Crystal record: W2Nb2Si7Ge (I4mm)

This crystal was built from WMoGe4 (P4/mmm; itself a constructed crystal) by replacing 87.5% of the Ge by Si in an ordered pattern, then replacing Mo by Nb.

How was it computed?
r2SCAN: meta-GGA DFT (our DFT code), gave the structure
HSE06: hybrid DFT (our DFT code), relaxed for itself
PBEsol: plane-wave DFT (our DFT code), relaxed for itself
PET-MAD-S 1.6: machine-learned potential, relaxed for itself

Computing times, on virtual CPUs of a shared AMD EPYC server
Method | k-points | One run
r2SCAN (our DFT code) | 8×8×8 | 91 s on 1 CPU
PBEsol (our DFT code) | 8×8×8 | 57 s on 1 CPU
MS-PBEl (VASP) | 8×8×8 | not given
r2SCAN+SOC (our DFT code) | 8×8×8 | 1.7 min on 2 CPUs
HSE06 (our DFT code) | 8×8×8 | 94 s on 12 CPUs
PET-MAD-S 1.6 | n/a | under 1 s on 1 CPU
PBEsol+DMFT (w2dynamics) | 8×8×8 | not given
One run is the wall time to compute the 12-atom cell from scratch, at fixed geometry with those k-points, plus any analysis of its bands, orbitals and charges, which differs between methods. DMFT's k-points and times are for primitive cells, which can have fewer atoms, and one run covers its bands and all the iterations of its loop.

HSE06 tends to make a metal's bands too wide and its moments too large, so a GGA is often nearer to measurement. The density of states is a broadened average over interpolated bands, and can be 20% or more from the value at the Fermi level itself.

Where are the atoms?
The crystal is tetragonal, I4mm (No. 107), with a = 4.596 Å, c = 16.106 Å. Its sites are Si 2a (0, 0, 0.1652), 2a (0, 0, 0.3355), 2a (0, 0, 0.8373), 4b (0, 1/2, 0.0799), 4b (0, 1/2, 0.4183); Ge 2a (0, 0, 0.6646); Nb 4b (0, 1/2, 0.2511); W 2a (0, 0, 0.0002), 2a (0, 0, 0.4984).

What does the calculation predict?
Property | r2SCAN | HSE06 | PBEsol | PET-MAD-S 1.6
Formation energy (eV/atom) | −0.333 | −0.401 | −0.474 | −0.339
Volume per atom (Å³) | 14.17 | 14.08 | 14.05 | 14.08
Bulk modulus (GPa) | n/a | n/a | 203 | 176
Density of states within 0.4 eV of E_F (states/eV per atom) | 0.23 | 0.19 | 0.25 | n/a
Shear modulus (GPa) | n/a | n/a | 169 | 158
Debye temperature from elasticity (K) | n/a | n/a | 621 | 599

It has no band gap in r2SCAN, and the states at the Fermi level are mainly Nb d and W d. It has none in HSE06 either. Dynamical mean-field theory (PBEsol+DMFT in w2dynamics; U = 3 eV and J = 0.48 eV on Nb d) describes the paramagnet at 600 K. Such results depend on U and J. The paramagnet is a Fermi liquid. It has a mass enhancement of 1.0 and no large unscreened d moment.

What is known of its stability?
At 0 K, r2SCAN finds no imaginary vibration at the zone centre.